Relaxed point defects in Hf4TaN4 (I4/m)

Each is one defect in a periodic cell, named by the atoms that it adds and removes. Nearby atoms may have rearranged, and its site needn't be the most stable one. Unless it was free, the lattice is the bulk crystal's, which may come from another functional.

Mn in place of one Hf atom (Hf31MnN32Ta8, net moment 4.2 μB), relaxed in r2SCAN:
72
Lattice="-7.0222 7.0222 0 7.0222 0 9.1239 14.0445 14.0445 18.2479" pbc="T T T"
N -1.391 4.196 2.276
Hf -4.935 7.736 2.257
Hf 1.417 2.817 4.583
N 0.69 4.909 4.564
N -2.113 6.332 4.56
Hf -2.817 8.435 4.563
N 4.201 1.396 6.845
Hf 0.695 4.93 6.848
N 2.82 5.628 6.847
N -1.391 11.218 6.848
Ta 3.519 3.504 6.851
Hf 2.088 7.736 6.867
Hf -0.68 9.123 6.865
N 6.323 2.09 9.124
Hf 5.646 4.182 9.124
Hf 2.835 5.577 9.124
N 4.91 6.333 9.124
Ta 0.003 7.038 9.124
N 2.101 7.689 9.124
Hf 4.179 8.433 9.124
Mn 1.561 9.887 9.124
N 0.686 11.938 9.124
N 8.426 2.82 11.437
Hf 7.723 4.901 11.388
Hf 4.923 6.323 11.402
N 4.192 8.42 11.397
Hf 6.317 9.12 11.405
Ta 3.494 10.531 11.4
N 5.62 11.224 11.406
N 2.817 12.643 11.398
Hf 2.09 14.737 11.403
Hf 9.837 5.611 13.688
Ta 7.026 7.029 13.686
N 9.135 7.714 13.688
N 6.335 9.137 13.688
Hf 8.439 9.84 13.665
Hf 5.614 11.228 13.689
N 7.712 11.931 13.684
N 4.91 13.354 13.688
Hf 4.205 15.457 13.685
N 8.426 9.843 15.935
Hf 11.945 6.323 15.97
N 11.214 8.42 15.975
Ta 10.517 10.531 15.972
Hf 7.723 11.923 15.984
N 9.839 12.643 15.974
Hf 9.112 14.737 15.969
Hf 6.317 16.142 15.967
N 5.62 18.246 15.966
Ta 14.029 7.052 18.248
N 13.34 9.142 18.248
Hf 12.622 11.23 18.248
Hf 9.811 12.62 18.248
N 11.923 13.363 18.248
N 9.121 14.726 18.248
Hf 11.207 15.454 18.248
Hf 8.424 16.861 18.248
N 7.712 18.964 18.248
N 15.439 9.847 20.524
Hf 14.74 11.953 20.523
Hf 11.943 13.352 20.525
N 11.224 15.44 20.527
Hf 13.365 16.145 20.507
Ta 10.541 17.549 20.521
N 9.842 19.672 20.525
Hf 16.86 12.633 22.808
Ta 14.048 14.051 22.81
N 16.157 14.737 22.807
N 13.358 16.16 22.808
Hf 12.637 18.25 22.807
Hf 18.965 13.352 25.095
N 15.439 16.869 25.096

Mn in place of one Ta atom (Hf32MnN32Ta7, net moment 3.5 μB), relaxed in r2SCAN:
72
Lattice="-7.0222 7.0222 0 7.0222 0 9.1239 14.0445 14.0445 18.2479" pbc="T T T"
Mn 0 0 0
N -1.394 4.208 2.292
Hf -4.904 7.727 2.26
Hf 1.413 2.814 4.554
N 0.69 4.908 4.568
N -2.114 6.333 4.568
Ta 0 7.022 4.614
Hf -2.814 8.436 4.57
N 4.206 1.391 6.849
N 2.816 5.631 6.849
N -1.394 11.23 6.832
Ta 3.511 3.511 6.856
Hf 0.705 4.904 6.864
Hf 2.118 7.727 6.864
Hf -0.705 9.14 6.864
N 6.332 2.122 9.124
Hf 5.6 4.233 9.124
Hf 2.803 5.606 9.124
N 4.901 6.345 9.124
Ta 7.022 7.022 9.124
N 2.122 7.712 9.124
Hf 4.233 8.445 9.124
Hf 1.416 9.825 9.124
N 0.678 11.923 9.124
N 8.414 2.816 11.398
Hf 7.719 4.922 11.407
Hf 4.922 6.325 11.407
N 4.208 8.416 11.416
Hf 6.325 9.122 11.407
Ta 3.511 10.533 11.392
N 5.631 11.228 11.398
N 2.815 12.651 11.416
Hf 2.1 14.742 11.407
Hf 9.836 5.609 13.694
N 9.136 7.712 13.692
N 6.333 9.136 13.692
Hf 8.436 9.836 13.694
Hf 5.609 11.231 13.678
N 7.712 11.931 13.68
N 4.908 13.355 13.68
Hf 4.208 15.458 13.678
Hf 11.945 6.325 15.964
N 11.23 8.416 15.956
N 8.414 9.839 15.973
Ta 10.533 10.533 15.98
Hf 7.719 11.945 15.964
N 9.837 12.651 15.956
Hf 9.122 14.742 15.964
Hf 6.325 16.144 15.964
N 5.631 18.25 15.973
N 13.367 9.144 18.248
Hf 12.628 11.242 18.248
Hf 9.812 12.622 18.248
N 11.922 13.354 18.248
N 9.144 14.722 18.248
Hf 11.242 15.46 18.248
Hf 8.445 16.834 18.248
N 7.712 18.944 18.248
N 15.438 9.837 20.54
Hf 14.749 11.927 20.507
Hf 11.927 13.34 20.507
N 11.228 15.436 20.522
Hf 13.34 16.162 20.507
Ta 10.533 17.556 20.516
N 9.839 19.675 20.522
Hf 16.858 12.631 22.802
Ta 14.044 14.044 22.758
N 16.158 14.734 22.804
N 13.355 16.158 22.804
Hf 12.631 18.253 22.817
Hf 18.949 13.34 25.112
N 15.438 16.859 25.08

Mn in place of one N atom (Hf32MnN31Ta8), relaxed in r2SCAN:
72
Lattice="-7.0222 7.0222 0 7.0222 0 9.1239 14.0445 14.0445 18.2479" pbc="T T T"
N -1.435 4.174 2.327
Hf -4.912 7.709 2.289
N -2.103 6.332 4.547
Hf 1.425 2.797 4.594
N 0.699 4.888 4.615
Ta 0.014 7.001 4.565
Hf -2.814 8.426 4.561
N 4.19 1.391 6.846
Ta 3.504 3.499 6.829
Hf 2.11 7.709 6.837
Hf -0.689 9.111 6.83
N -1.435 11.196 6.799
Hf 0.697 4.94 6.855
N 2.853 5.617 6.857
N 6.315 2.042 9.125
Hf 5.539 4.114 9.125
Hf 2.817 5.611 9.125
N 4.869 6.351 9.125
Ta 0.02 7.024 9.125
N 2.117 7.692 9.125
Hf 4.195 8.459 9.125
Hf 1.413 9.814 9.125
Mn 0.607 12.094 9.125
Hf 4.974 6.324 11.373
N 4.199 8.424 11.413
Hf 6.322 9.144 11.424
Ta 3.525 10.534 11.438
N 5.624 11.241 11.402
Hf 2.075 14.722 11.394
N 8.444 2.775 11.458
Hf 7.773 4.861 11.498
N 2.86 12.653 11.459
N 7.721 11.91 13.635
Hf 9.856 5.608 13.71
N 9.145 7.7 13.683
N 6.342 9.121 13.687
Hf 8.447 9.819 13.656
Hf 5.616 11.223 13.678
N 4.919 13.355 13.703
Ta 7.036 14.023 13.685
Hf 4.208 15.449 13.689
N 8.444 9.797 15.917
Ta 10.547 10.533 15.936
Hf 7.773 11.883 15.876
N 9.883 12.653 15.915
Hf 11.997 6.324 16.001
N 11.221 8.424 15.961
Hf 9.097 14.722 15.98
Hf 6.322 16.166 15.95
N 5.624 18.263 15.972
Ta 13.987 7.274 18.249
N 13.302 9.262 18.249
Hf 12.627 11.281 18.249
Hf 9.867 12.625 18.249
N 11.951 13.401 18.249
N 9.157 14.801 18.249
Hf 11.219 15.438 18.249
Hf 8.426 16.895 18.249
N 7.716 18.976 18.249
N 15.45 9.859 20.526
Hf 14.741 11.962 20.519
Hf 11.952 13.352 20.55
N 11.212 15.436 20.528
Hf 13.356 16.133 20.544
Ta 10.527 17.544 20.545
N 9.875 19.661 20.518
Hf 16.878 12.63 22.788
N 16.167 14.722 22.816
N 13.364 16.143 22.812
Hf 12.638 18.245 22.82
Hf 18.974 13.352 25.072
N 15.45 16.881 25.097
